Relaxed structures: Pm-3m BaMoO3(100) on Fm-3m Pd(100)

1 cell of BaMoO3(100) on 2 of Pd(100), with [001] along [001]; the film is strained by −3.3% and −3.3% in the plane and +2.9% along its normal. The learned potential PET-MAD placed the film on the substrate, for up to three pairs of terminations. DFT then relaxed up to 6 Å on each side of the interface, with the rest of the substrate held and the rest of the film rigid, and the same atoms of each slab alone.

The interface (3 Ba, 3 Mo, 9 O and 12 Pd atoms), relaxed in r2SCAN+rVV10:
27
Lattice="2.7557 2.7557 0 -2.7557 2.7557 0 0 0 35.84" pbc="T T F"
Pd -1.376 1.379 6.826
Pd -1.376 4.134 6.826
Pd -2.755 2.756 8.745
Pd 0.001 2.756 8.745
Pd -1.377 1.379 10.677
Pd 1.379 1.379 10.677
Pd -0.003 2.759 12.615
Pd 2.753 2.757 12.615
Pd 1.365 1.384 14.543
Pd 1.363 4.14 14.575
Pd -0.032 2.769 16.53
Pd 2.724 2.77 16.526
Mo -1.269 1.337 18.665
O -2.64 2.709 18.752
O 0.113 2.717 18.751
O -1.26 1.334 20.736
Ba -1.262 4.09 20.717
Mo -1.257 1.333 22.817
O -2.635 2.711 22.82
O 0.12 2.711 22.82
O -1.257 1.335 24.889
Ba -1.259 4.089 24.901
Mo -1.256 1.333 26.982
O -2.634 2.711 26.999
O 0.121 2.711 27
Ba -1.255 4.091 29.027
O -1.258 1.332 29.058

The strained slab of Pm-3m BaMoO3(100) alone (3 Ba, 3 Mo and 9 O atoms), relaxed in r2SCAN+rVV10:
15
Lattice="2.7557 2.7557 0 -2.7557 2.7557 0 0 0 24" pbc="T T F"
O -2.655 2.716 6.798
O 0.101 2.716 6.798
Mo -1.277 1.338 6.882
Ba -1.277 4.094 8.787
O -1.278 1.338 8.882
O -2.655 2.716 10.949
O 0.101 2.716 10.949
Mo -1.277 1.338 10.961
O -1.277 1.339 13.01
Ba -1.278 4.093 13.022
Mo -1.276 1.338 15.103
O -2.654 2.716 15.12
O 0.101 2.716 15.122
Ba -1.274 4.096 17.148
O -1.278 1.336 17.18

The interface (3 Ba, 3 Mo, 9 O and 12 Pd atoms), relaxed in r2SCAN+rVV10:
27
Lattice="2.7557 2.7557 0 -2.7557 2.7557 0 0 0 36" pbc="T T F"
Pd -1.376 1.379 6.501
Pd -1.376 4.134 6.501
Pd -2.755 2.756 8.421
Pd 0.001 2.756 8.421
Pd -1.377 1.379 10.352
Pd 1.379 1.379 10.352
Pd 0.001 0.001 12.27
Pd 0.001 2.757 12.27
Pd -1.377 1.379 14.214
Pd 1.379 1.379 14.2
Pd -2.754 2.756 16.158
Pd 0.001 2.756 16.158
Ba 1.379 1.381 18.843
O -1.377 1.38 19.369
O 0.001 0.002 21.311
Mo -1.376 1.38 21.254
O 0.001 2.758 21.311
Ba 1.379 1.38 23.312
O -1.377 1.38 23.383
O 0.002 0.003 25.421
Mo -1.377 1.38 25.398
O 0.001 2.758 25.422
O -1.377 1.377 27.499
Ba 1.378 1.379 27.523
Mo -1.376 1.381 29.471
O 0.002 0.004 29.557
O 0.001 2.757 29.555

The strained slab of Pm-3m BaMoO3(100) alone (3 Ba, 3 Mo and 9 O atoms), relaxed in r2SCAN+rVV10:
15
Lattice="2.7557 2.7557 0 -2.7557 2.7557 0 0 0 24" pbc="T T F"
O -1.377 1.379 6.772
Ba 1.379 1.379 6.789
O 0.001 0.001 8.844
Mo -1.377 1.379 8.834
O 0.001 2.757 8.845
Ba 1.379 1.379 10.93
O -1.377 1.379 10.99
O 0.002 0.002 13.043
Mo -1.377 1.379 13.021
O 0.001 2.757 13.044
Ba 1.377 1.379 15.146
O 1.378 4.132 15.122
Mo -1.376 1.38 17.094
O 0.002 0.003 17.18
O 0 2.756 17.178
